Relaxed crystal structures

Sn2Te3 (R-3m), relaxed in PBEsol:
{"group": "R-3m", "cell": {"a": 4.268, "c": 28.945}, "sites": [["Te", "3a", 0, 0, 0], ["Sn", "6c", 0, 0, 0.3997], ["Te", "6c", 0, 0, 0.2093]]}

Sn2Te2Se (R-3m), relaxed in r2SCAN:
{"group": "R-3m", "cell": {"a": 4.195, "c": 30.365}, "sites": [["Se", "3a", 0, 0, 0], ["Sn", "6c", 0, 0, 0.3912], ["Te", "6c", 0, 0, 0.2206]]}

Zn2Sn5Te8 (R-3m), relaxed in r2SCAN:
{"group": "R-3m", "cell": {"a": 4.377, "c": 86.398}, "sites": [["Sn", "3a", 0, 0, 0], ["Te", "6c", 0, 0, 0.6878], ["Sn", "6c", 0, 0, 0.3774], ["Te", "6c", 0, 0, 0.0638], ["Sn", "6c", 0, 0, 0.7558], ["Te", "6c", 0, 0, 0.4409], ["Zn", "6c", 0, 0, 0.4734], ["Te", "6c", 0, 0, 0.148]]}

Mg2Sn5Te8 (R-3m), relaxed in r2SCAN:
{"group": "R-3m", "cell": {"a": 4.52, "c": 84.889}, "sites": [["Sn", "3a", 0, 0, 0], ["Te", "6c", 0, 0, 0.6872], ["Sn", "6c", 0, 0, 0.3763], ["Te", "6c", 0, 0, 0.0621], ["Sn", "6c", 0, 0, 0.7537], ["Te", "6c", 0, 0, 0.4382], ["Mg", "6c", 0, 0, 0.4725], ["Te", "6c", 0, 0, 0.1482]]}

Mg2Sn5Te8 (P-3m1), relaxed in r2SCAN:
{"group": "P-3m1", "cell": {"a": 4.545, "c": 27.989}, "sites": [["Sn", "1a", 0, 0, 0], ["Te", "2d", "1/3", "2/3", 0.0617], ["Sn", "2d", "1/3", "2/3", 0.8706], ["Te", "2c", 0, 0, 0.1869], ["Sn", "2d", "1/3", "2/3", 0.2616], ["Te", "2d", "1/3", "2/3", 0.6848], ["Mg", "2d", "1/3", "2/3", 0.5797], ["Te", "2d", "1/3", "2/3", 0.4438]]}

Mg2Sn5Te8 (P-3m1), relaxed in PBEsol:
{"group": "P-3m1", "cell": {"a": 4.52, "c": 27.241}, "sites": [["Sn", "1a", 0, 0, 0], ["Te", "2d", "1/3", "2/3", 0.063], ["Sn", "2d", "1/3", "2/3", 0.8703], ["Te", "2c", 0, 0, 0.1893], ["Sn", "2d", "1/3", "2/3", 0.2607], ["Te", "2d", "1/3", "2/3", 0.6845], ["Mg", "2d", "1/3", "2/3", 0.5787], ["Te", "2d", "1/3", "2/3", 0.4467]]}

Cd2Sn5Te8 (R-3m), relaxed in r2SCAN:
{"group": "R-3m", "cell": {"a": 4.497, "c": 86.242}, "sites": [["Sn", "3a", 0, 0, 0], ["Te", "6c", 0, 0, 0.6871], ["Sn", "6c", 0, 0, 0.376], ["Te", "6c", 0, 0, 0.0618], ["Sn", "6c", 0, 0, 0.7529], ["Te", "6c", 0, 0, 0.4375], ["Cd", "6c", 0, 0, 0.4715], ["Te", "6c", 0, 0, 0.1496]]}

Mg2Sn7Te10 (P-3m1), relaxed in r2SCAN:
{"group": "P-3m1", "cell": {"a": 4.516, "c": 35.71}, "sites": [["Sn", "1a", 0, 0, 0], ["Te", "2d", "1/3", "2/3", 0.9505], ["Sn", "2d", "1/3", "2/3", 0.1025], ["Te", "2c", 0, 0, 0.1494], ["Sn", "2d", "1/3", "2/3", 0.7938], ["Te", "2d", "1/3", "2/3", 0.2512], ["Sn", "2c", 0, 0, 0.3122], ["Te", "2d", "1/3", "2/3", 0.6452], ["Mg", "2d", "1/3", "2/3", 0.5631], ["Te", "2d", "1/3", "2/3", 0.4564]]}

Mg2Sn7Te10 (R-3m), relaxed in r2SCAN:
{"group": "R-3m", "cell": {"a": 4.501, "c": 107.91}, "sites": [["Sn", "3a", 0, 0, 0], ["Te", "6c", 0, 0, 0.3498], ["Sn", "6c", 0, 0, 0.7007], ["Te", "6c", 0, 0, 0.0496], ["Sn", "6c", 0, 0, 0.4018], ["Te", "6c", 0, 0, 0.7501], ["Sn", "6c", 0, 0, 0.1037], ["Te", "6c", 0, 0, 0.4512], ["Mg", "6c", 0, 0, 0.4783], ["Te", "6c", 0, 0, 0.8189]]}

Mg2Sn7Te10 (P-3m1), relaxed in r2SCAN:
{"group": "P-3m1", "cell": {"a": 4.467, "c": 36.557}, "sites": [["Sn", "1a", 0, 0, 0], ["Te", "2d", "1/3", "2/3", 0.9508], ["Sn", "2d", "1/3", "2/3", 0.1015], ["Te", "2c", 0, 0, 0.148], ["Sn", "2d", "1/3", "2/3", 0.7959], ["Te", "2d", "1/3", "2/3", 0.2483], ["Sn", "2c", 0, 0, 0.3092], ["Te", "2d", "1/3", "2/3", 0.649], ["Mg", "2d", "1/3", "2/3", 0.5277], ["Te", "2d", "1/3", "2/3", 0.4479]]}

Mg2Sn7As2Te8 (R-3m), relaxed in r2SCAN:
{"group": "R-3m", "cell": {"a": 4.389, "c": 107.141}, "sites": [["Sn", "3a", 0, 0, 0], ["Te", "6c", 0, 0, 0.3506], ["Sn", "6c", 0, 0, 0.7021], ["Te", "6c", 0, 0, 0.0519], ["Sn", "6c", 0, 0, 0.4044], ["Te", "6c", 0, 0, 0.7534], ["Sn", "6c", 0, 0, 0.1082], ["As", "6c", 0, 0, 0.4519], ["Mg", "6c", 0, 0, 0.477], ["Te", "6c", 0, 0, 0.819]]}

Cd2Sn7Te10 (R-3m), relaxed in r2SCAN:
{"group": "R-3m", "cell": {"a": 4.488, "c": 109.001}, "sites": [["Sn", "3a", 0, 0, 0], ["Te", "6c", 0, 0, 0.3497], ["Sn", "6c", 0, 0, 0.7005], ["Te", "6c", 0, 0, 0.0494], ["Sn", "6c", 0, 0, 0.4014], ["Te", "6c", 0, 0, 0.7496], ["Sn", "6c", 0, 0, 0.103], ["Te", "6c", 0, 0, 0.4505], ["Cd", "6c", 0, 0, 0.4774], ["Te", "6c", 0, 0, 0.8198]]}

Mg2Sn5Te8 (P-3m1), relaxed in r2SCAN:
{"group": "P-3m1", "cell": {"a": 4.47, "c": 29.001}, "sites": [["Sn", "1a", 0, 0, 0], ["Te", "2d", "1/3", "2/3", 0.0609], ["Sn", "2d", "1/3", "2/3", 0.8723], ["Te", "2c", 0, 0, 0.1841], ["Sn", "2d", "1/3", "2/3", 0.2587], ["Te", "2d", "1/3", "2/3", 0.6887], ["Mg", "2d", "1/3", "2/3", 0.535], ["Te", "2d", "1/3", "2/3", 0.4345]]}

Mg2Sn5Te8 (P-3m1), relaxed in r2SCAN:
{"group": "P-3m1", "cell": {"a": 4.315, "c": 29.082}, "sites": [["Sn", "1a", 0, 0, 0], ["Te", "2d", "1/3", "2/3", 0.0661], ["Mg", "2d", "1/3", "2/3", 0.8734], ["Te", "2c", 0, 0, 0.1796], ["Sn", "2d", "1/3", "2/3", 0.2521], ["Te", "2d", "1/3", "2/3", 0.6888], ["Sn", "2c", 0, 0, 0.3896], ["Te", "2d", "1/3", "2/3", 0.4446]]}

Cd2Sn7Te10 (P-3m1), relaxed in r2SCAN:
{"group": "P-3m1", "cell": {"a": 4.462, "c": 36.638}, "sites": [["Sn", "1a", 0, 0, 0], ["Te", "2d", "1/3", "2/3", 0.9508], ["Sn", "2d", "1/3", "2/3", 0.1013], ["Te", "2c", 0, 0, 0.1479], ["Sn", "2d", "1/3", "2/3", 0.7962], ["Te", "2d", "1/3", "2/3", 0.2481], ["Sn", "2c", 0, 0, 0.3088], ["Te", "2d", "1/3", "2/3", 0.6494], ["Cd", "2d", "1/3", "2/3", 0.5266], ["Te", "2d", "1/3", "2/3", 0.4436]]}

Cd2Sn7Te10 (R3m), relaxed in r2SCAN:
{"group": "R3m", "cell": {"a": 4.451, "c": 111.362}, "sites": [["Te", "3a", 0, 0, 0], ["Sn", "3a", 0, 0, 0.3471], ["Te", "3a", 0, 0, 0.6994], ["Sn", "3a", 0, 0, 0.0479], ["Te", "3a", 0, 0, 0.398], ["Sn", "3a", 0, 0, 0.7479], ["Te", "3a", 0, 0, 0.0969], ["Sn", "3a", 0, 0, 0.4484], ["Te", "3a", 0, 0, 0.7962], ["Cd", "3a", 0, 0, 0.8216], ["Te", "3a", 0, 0, 0.1647], ["Cd", "3a", 0, 0, 0.19], ["Te", "3a", 0, 0, 0.534], ["Sn", "3a", 0, 0, 0.888], ["Te", "3a", 0, 0, 0.2358], ["Sn", "3a", 0, 0, 0.5896], ["Te", "3a", 0, 0, 0.9373], ["Sn", "3a", 0, 0, 0.2919], ["Te", "3a", 0, 0, 0.639]]}

SnTe2 (P-3m1), relaxed in r2SCAN:
{"group": "P-3m1", "cell": {"a": 4.316, "c": 24.842}, "sites": [["Te", "1a", 0, 0, 0], ["Sn", "2d", "1/3", "2/3", 0.0777], ["Te", "2d", "1/3", "2/3", 0.8517], ["Sn", "2c", 0, 0, 0.236], ["Te", "2d", "1/3", "2/3", 0.3006], ["Te", "2d", "1/3", "2/3", 0.5715], ["Te", "1b", 0, 0, 0.5]]}

SnTe2 (Pa-3), relaxed in r2SCAN:
{"group": "Pa-3", "cell": {"a": 7.606}, "sites": [["Sn", "4a", 0, 0, 0], ["Te", "8c", 0.3947, 0.3947, 0.3947]]}
